Relaxed structures: GaAs0.6875Sb0.3125/AlAs on AlAs0.875Sb0.125(001)

Each layer is strained to the substrate's lattice, and an alloy is one quasirandom cell.

A superlattice of the two layers (Al24As42Ga24Sb6), relaxed in r2SCAN:
96
Lattice="8.1006 0 0 0 8.1006 0 0 0 34.3878" pbc="T T T"
Ga 0.076 8.097 0.728
Ga 3.969 8.098 0.722
Ga 0.004 4.055 0.829
Ga 4.046 4.052 0.826
As 2.028 4.055 2.246
As 2.027 8.095 2.196
Sb 6.07 8.094 2.238
As 6.072 4.054 2.255
Ga 2.025 2.004 3.623
Ga 2.034 6.095 3.645
Ga 6.074 2.106 3.734
Ga 6.067 5.991 3.756
As 0.033 2.022 5.08
As 4.015 2.022 5.084
As 0.034 6.079 5.091
As 4.017 6.076 5.132
Ga 0.007 0.003 6.519
Ga 4.045 0.026 6.548
Ga 0.093 4.048 6.459
Ga 3.949 4.023 6.493
As 2.01 0.017 7.963
As 6.095 0.034 7.963
As 2.003 4.022 7.953
Sb 6.089 4.036 7.98
Ga 2.022 6.054 9.316
Ga 1.954 2.035 9.413
Ga 6.074 6.189 9.431
Ga 6.178 1.935 9.526
As 0.052 2.026 10.984
Sb 4.027 2.02 10.994
Sb 0.038 6.079 10.977
Sb 4.01 6.074 10.986
Ga 0.119 0.091 12.478
Ga 0.003 3.966 12.526
Ga 4.057 4.045 12.619
Ga 3.914 8.098 12.58
As 1.99 0.02 14.049
Sb 6.092 0.012 13.981
As 2.007 4.03 13.992
As 6.1 4.023 14.003
Ga 1.998 6.057 15.417
Ga 2.021 2.044 15.455
Ga 6.076 2.1 15.516
Ga 6.103 5.987 15.475
As 4.037 6.054 16.84
As 0.014 2.045 16.898
As 4.033 2.046 16.889
As 0.015 6.051 16.89
Al 4.049 8.089 18.249
Al 0.018 4.05 18.311
Al 4.031 4.062 18.29
Al 0.001 8.098 18.268
As 2.03 4.054 19.719
As 6.069 4.055 19.684
As 2.03 8.095 19.673
As 6.07 8.096 19.669
Al 2.029 2.015 21.096
Al 6.07 2.022 21.083
Al 2.026 6.085 21.104
Al 6.073 6.078 21.091
As 4.053 2.021 22.502
As 8.097 2.022 22.493
As 4.052 6.079 22.506
As 8.097 6.08 22.502
Al 4.051 0.001 23.912
Al 8.098 0.002 23.908
Al 4.05 4.05 23.908
Al 8.099 4.049 23.904
As 2.023 0.001 25.315
As 6.076 0.001 25.314
As 2.023 4.05 25.315
As 6.076 4.05 25.315
Al 2.024 2.025 26.724
Al 6.075 2.023 26.721
Al 2.023 6.077 26.723
Al 6.075 6.079 26.72
As 4.052 2.021 28.129
As 8.097 2.021 28.129
As 4.052 6.081 28.128
As 8.097 6.081 28.13
Al 4.05 0 29.547
Al 8.1 0.001 29.547
Al 8.091 4.05 29.527
Al 4.058 4.051 29.526
As 2.024 4.049 30.908
As 6.074 4.05 30.948
As 2.024 0.001 30.959
As 6.075 0.001 30.962
Al 2.026 2.052 32.337
Al 2.024 6.048 32.335
Al 6.074 2.031 32.367
Al 6.075 6.07 32.364
As 4.034 6.049 33.748
As 0.015 2.051 33.757
As 4.035 2.051 33.754
As 0.014 6.05 33.75
